Relaxed structures: P213 CoSi(100) on P21/m HfTe3(001)

6 cells of CoSi(100) on 5 of HfTe3(001), with [012] along [120]; the film is strained by +0.5% and +0.4% in the plane and −0.1% along its normal. The learned potential PET-MAD placed the film on the substrate, for up to three pairs of terminations. DFT then relaxed up to 6 Å on each side of the interface, with the rest of the substrate held and the rest of the film rigid, and the same atoms of each slab alone.

The interface (72 Co, 20 Hf, 72 Si and 60 Te atoms), relaxed in r2SCAN+rVV10:
224
Lattice="-7.8605 5.9016 0 -3.9303 -11.8032 0 0 0 44.8" pbc="T T F"
Te -6.879 -8.073 7.011
Te -2.948 -8.073 7.011
Te -10.805 -5.008 6.981
Te -6.874 -5.008 6.981
Te -2.944 -5.008 6.981
Te -6.879 -2.171 7.011
Te -2.948 -2.171 7.011
Te -6.874 0.894 6.981
Te -2.944 0.894 6.981
Te -6.879 3.73 7.011
Hf -4.911 -9.499 8.662
Hf -8.841 -3.598 8.662
Hf -4.911 -3.598 8.662
Hf -8.842 2.304 8.662
Hf -4.911 2.304 8.662
Te -8.843 -6.546 9.819
Te -4.912 -6.546 9.819
Te -8.843 -0.644 9.819
Te -4.912 -0.644 9.819
Te -0.982 -0.644 9.819
Te -6.878 -9.504 10.85
Te -10.808 -3.602 10.85
Te -6.878 -3.602 10.85
Te -2.948 -3.602 10.85
Te -6.878 2.299 10.85
Hf -10.808 -6.547 11.998
Hf -6.878 -6.547 11.998
Hf -2.948 -6.547 11.998
Hf -6.878 -0.645 11.998
Hf -2.948 -0.645 11.998
Te -8.843 -7.966 13.643
Te -4.913 -7.966 13.643
Te -8.843 -2.065 13.643
Te -4.913 -2.065 13.643
Te -0.983 -2.065 13.643
Te -4.913 -11.056 13.698
Te -8.843 -5.155 13.698
Te -4.913 -5.155 13.698
Te -8.843 0.747 13.698
Te -4.913 0.747 13.698
Te -6.878 -9.479 17.038
Te -10.808 -3.578 17.038
Te -6.878 -3.578 17.038
Te -2.948 -3.578 17.038
Te -6.878 2.324 17.038
Te -6.878 -6.668 17.093
Te -2.948 -6.668 17.093
Te -6.878 -0.766 17.093
Te -2.948 -0.766 17.093
Te -6.878 5.136 17.093
Hf -8.843 -8.087 18.737
Hf -4.913 -8.087 18.737
Hf -8.843 -2.186 18.737
Hf -4.913 -2.186 18.737
Hf -0.983 -2.186 18.737
Te -4.906 -5.103 19.829
Te -8.838 0.746 19.842
Te -8.828 -5.169 19.901
Te -4.916 0.775 19.899
Te -4.905 -11.041 19.969
Te -6.897 -8.102 20.915
Te -2.95 -8.112 20.918
Te -6.885 -2.196 20.929
Te -2.968 -2.163 20.924
Te -6.871 3.714 20.91
Hf -2.972 -5.151 21.95
Hf -6.809 -5.1 21.985
Hf -6.944 0.703 22.006
Hf -10.748 -5.112 22.086
Hf -3.026 0.738 22.085
Te -8.872 2.186 23.542
Te -4.917 -6.549 23.563
Te -8.722 -6.629 23.688
Te -8.693 -3.76 23.745
Te -5.031 -0.681 23.728
Te -5.09 2.164 23.717
Te -5.095 -9.533 23.775
Te -4.673 -3.647 23.799
Te -9.058 -0.749 23.776
Te -0.759 -0.702 23.819
Co -5.713 0.678 26.013
Co -7.915 -5.15 26.132
Co -5.81 -9.174 26.212
Si -5.58 -4.965 26.245
Co -3.962 -3.294 26.241
Si -1.592 -3.017 26.203
Co -9.746 -1.216 26.226
Co -7.901 4.67 26.238
Si -3.464 -8.843 26.297
Si -9.536 -6.909 26.264
Si -7.423 -0.984 26.318
Si -3.427 0.949 26.327
Si -6.779 -7.148 26.865
Si -2.82 -5.156 26.903
Si -8.736 -3.172 26.949
Si -4.768 -1.259 26.946
Si -6.774 2.687 26.858
Si -4.786 -11.055 26.965
Co -4.472 -6.906 27.095
Co -10.362 -4.924 27.142
Co -6.427 -2.955 27.116
Co -2.492 -1.039 27.123
Co -8.355 0.963 27.121
Co -4.454 2.918 27.082
Co -8.547 -6.5 28.309
Co -4.643 -4.57 28.341
Co -8.551 3.318 28.331
Si -5.041 -8.692 28.38
Si -7.053 -4.764 28.356
Si -3.106 -2.83 28.372
Co -10.492 -2.544 28.384
Si -8.962 -0.811 28.399
Co -6.525 -0.573 28.364
Si -5.033 1.144 28.362
Co -2.631 1.378 28.396
Si -7.045 5.072 28.393
Si -7.618 -8.429 29.192
Co -6.017 -6.644 29.227
Si -3.687 -6.468 29.202
Co -2.068 -4.68 29.25
Si -9.581 -4.498 29.216
Si -5.647 -2.543 29.209
Si -1.717 -0.584 29.209
Si -7.603 1.41 29.204
Co -6.008 3.189 29.229
Co -4.04 -10.575 29.269
Co -7.969 -2.714 29.252
Co -4.036 -0.753 29.253
Co -5.834 -9.024 30.528
Co -7.801 -5.11 30.522
Co -3.872 -3.142 30.528
Co -9.758 -1.158 30.53
Co -5.825 0.806 30.525
Co -7.799 4.728 30.533
Si -3.439 -8.802 30.583
Si -9.336 -6.846 30.564
Si -5.41 -4.88 30.569
Si -1.477 -2.909 30.572
Si -7.361 -0.935 30.572
Si -3.439 1.03 30.578
Si -4.788 -11.027 31.383
Si -6.753 -7.093 31.383
Co -4.444 -6.909 31.431
Si -2.823 -5.126 31.383
Co -10.339 -4.942 31.431
Si -8.719 -3.159 31.383
Co -6.409 -2.975 31.431
Si -4.788 -1.191 31.383
Co -2.479 -1.008 31.431
Co -8.374 0.959 31.431
Si -6.753 2.743 31.383
Co -4.444 2.927 31.431
Co -8.52 -6.494 32.704
Co -4.59 -4.527 32.704
Co -10.486 -2.56 32.704
Co -6.555 -0.593 32.704
Co -2.625 1.374 32.704
Co -8.52 3.342 32.704
Si -5.023 -8.69 32.752
Si -6.988 -4.755 32.752
Si -3.058 -2.788 32.752
Si -8.953 -0.821 32.752
Si -5.023 1.146 32.752
Si -6.988 5.081 32.752
Co -4.027 -10.582 33.602
Si -7.61 -8.436 33.559
Co -5.992 -6.648 33.602
Si -3.679 -6.469 33.559
Co -2.062 -4.681 33.602
Si -9.575 -4.502 33.559
Co -7.957 -2.713 33.602
Si -5.644 -2.535 33.559
Co -4.027 -0.746 33.602
Si -1.714 -0.568 33.559
Si -7.609 1.4 33.559
Co -5.992 3.188 33.602
Co -5.836 -9.023 34.852
Si -3.437 -8.813 34.931
Si -9.333 -6.845 34.931
Co -7.801 -5.088 34.852
Si -5.402 -4.878 34.931
Co -3.871 -3.121 34.852
Si -1.472 -2.911 34.931
Co -9.766 -1.154 34.852
Si -7.367 -0.944 34.931
Co -5.836 0.813 34.852
Si -3.437 1.023 34.931
Co -7.801 4.748 34.852
Si -4.78 -11.022 35.739
Si -6.746 -7.087 35.739
Co -4.42 -6.913 35.728
Si -2.815 -5.12 35.739
Co -10.315 -4.946 35.728
Si -8.711 -3.153 35.739
Co -6.385 -2.979 35.728
Si -4.78 -1.186 35.739
Co -2.455 -1.011 35.728
Co -8.35 0.956 35.728
Si -6.745 2.749 35.739
Co -4.42 2.923 35.728
Co -8.542 -6.466 37.008
Co -4.612 -4.499 37.008
Co -10.507 -2.532 37.008
Co -6.577 -0.564 37.008
Co -2.647 1.403 37.008
Co -8.542 3.37 37.008
Si -5.027 -8.671 37.236
Si -6.992 -4.737 37.236
Si -3.062 -2.77 37.236
Si -8.957 -0.803 37.236
Si -5.027 1.165 37.236
Si -6.992 5.099 37.236
Co -3.996 -10.618 37.806
Co -5.961 -6.684 37.806
Co -2.031 -4.717 37.806
Co -7.926 -2.75 37.806
Co -3.996 -0.782 37.806
Co -5.961 3.152 37.806
Si -7.553 -8.38 37.872
Si -3.623 -6.413 37.872
Si -9.518 -4.446 37.872
Si -5.588 -2.478 37.872
Si -1.658 -0.511 37.872
Si -7.553 1.456 37.872

The strained slab of P213 CoSi(100) alone (72 Co and 72 Si atoms), relaxed in r2SCAN+rVV10:
144
Lattice="-7.8605 5.9016 0 -3.9303 -11.8032 0 0 0 25.6" pbc="T T F"
Co -5.875 -9.107 7.039
Si -3.56 -8.85 6.997
Si -9.455 -6.882 6.997
Co -7.84 -5.172 7.039
Si -5.525 -4.915 6.997
Co -3.91 -3.205 7.039
Si -1.595 -2.948 6.997
Co -9.805 -1.238 7.039
Si -7.49 -0.981 6.997
Co -5.875 0.729 7.039
Si -3.56 0.987 6.997
Co -7.84 4.664 7.039
Si -4.832 -11.05 7.619
Si -6.797 -7.116 7.619
Si -2.867 -5.149 7.619
Si -8.762 -3.182 7.619
Si -4.832 -1.214 7.619
Si -6.797 2.72 7.619
Co -4.489 -6.9 7.823
Co -10.385 -4.933 7.823
Co -6.455 -2.965 7.823
Co -2.524 -0.998 7.823
Co -8.42 0.969 7.823
Co -4.489 2.936 7.823
Si -5.065 -8.71 9.121
Co -8.571 -6.531 9.103
Si -7.03 -4.776 9.121
Co -4.64 -4.563 9.103
Si -3.1 -2.809 9.121
Co -10.536 -2.596 9.103
Si -8.995 -0.841 9.121
Co -6.606 -0.629 9.103
Si -5.065 1.126 9.121
Co -2.675 1.338 9.103
Co -8.571 3.305 9.103
Si -7.03 5.06 9.121
Si -7.627 -8.456 9.926
Si -3.697 -6.489 9.926
Si -9.592 -4.522 9.926
Si -5.662 -2.555 9.926
Si -1.732 -0.588 9.926
Si -7.627 1.38 9.926
Co -4.054 -10.6 9.977
Co -6.019 -6.666 9.977
Co -2.089 -4.698 9.977
Co -7.984 -2.731 9.977
Co -4.054 -0.764 9.977
Co -6.019 3.171 9.977
Co -5.852 -9.054 11.261
Si -3.459 -8.828 11.309
Si -9.354 -6.861 11.309
Co -7.818 -5.119 11.261
Si -5.424 -4.894 11.309
Co -3.887 -3.152 11.261
Si -1.494 -2.927 11.309
Co -9.783 -1.185 11.261
Si -7.389 -0.959 11.309
Co -5.852 0.783 11.261
Si -3.459 1.008 11.309
Co -7.817 4.717 11.261
Si -4.807 -11.046 12.116
Si -6.772 -7.112 12.116
Si -2.842 -5.144 12.116
Si -8.737 -3.177 12.116
Si -4.807 -1.21 12.116
Si -6.772 2.724 12.116
Co -4.462 -6.928 12.165
Co -10.358 -4.961 12.165
Co -6.428 -2.993 12.165
Co -2.497 -1.026 12.165
Co -8.393 0.941 12.165
Co -4.462 2.908 12.165
Co -8.539 -6.513 13.437
Co -4.609 -4.546 13.437
Co -10.504 -2.579 13.437
Co -6.574 -0.611 13.437
Co -2.644 1.356 13.437
Co -8.539 3.323 13.437
Si -5.041 -8.708 13.486
Si -7.007 -4.774 13.486
Si -3.076 -2.807 13.486
Si -8.972 -0.84 13.486
Si -5.041 1.128 13.486
Si -7.007 5.062 13.486
Co -4.045 -10.601 14.336
Si -7.628 -8.455 14.292
Co -6.011 -6.667 14.336
Si -3.698 -6.488 14.292
Co -2.08 -4.699 14.336
Si -9.593 -4.521 14.292
Co -7.976 -2.732 14.336
Si -5.663 -2.553 14.292
Co -4.045 -0.765 14.336
Si -1.733 -0.586 14.292
Si -7.628 1.381 14.292
Co -6.011 3.17 14.336
Co -5.854 -9.041 15.585
Co -7.82 -5.107 15.585
Co -3.889 -3.14 15.585
Co -9.785 -1.173 15.585
Co -5.854 0.795 15.585
Co -7.819 4.729 15.585
Si -3.456 -8.831 15.664
Si -9.351 -6.864 15.664
Si -5.421 -4.897 15.664
Si -1.491 -2.93 15.664
Si -7.386 -0.962 15.664
Si -3.456 1.005 15.664
Si -4.799 -11.04 16.473
Si -6.764 -7.106 16.473
Co -4.439 -6.932 16.461
Si -2.834 -5.139 16.473
Co -10.334 -4.964 16.461
Si -8.729 -3.171 16.473
Co -6.404 -2.997 16.461
Si -4.799 -1.204 16.473
Co -2.473 -1.03 16.461
Co -8.369 0.937 16.461
Si -6.764 2.73 16.473
Co -4.439 2.905 16.461
Co -8.561 -6.485 17.741
Co -4.631 -4.517 17.741
Co -10.526 -2.55 17.741
Co -6.596 -0.583 17.741
Co -2.666 1.384 17.741
Co -8.561 3.351 17.741
Si -5.046 -8.69 17.969
Si -7.011 -4.756 17.969
Si -3.081 -2.788 17.969
Si -8.976 -0.821 17.969
Si -5.046 1.146 17.969
Si -7.011 5.08 17.969
Co -4.015 -10.637 18.539
Co -5.98 -6.703 18.539
Co -2.049 -4.735 18.539
Co -7.945 -2.768 18.539
Co -4.015 -0.801 18.539
Co -5.98 3.133 18.539
Si -7.572 -8.399 18.606
Si -3.642 -6.431 18.606
Si -9.537 -4.464 18.606
Si -5.607 -2.497 18.606
Si -1.677 -0.53 18.606
Si -7.572 1.437 18.606
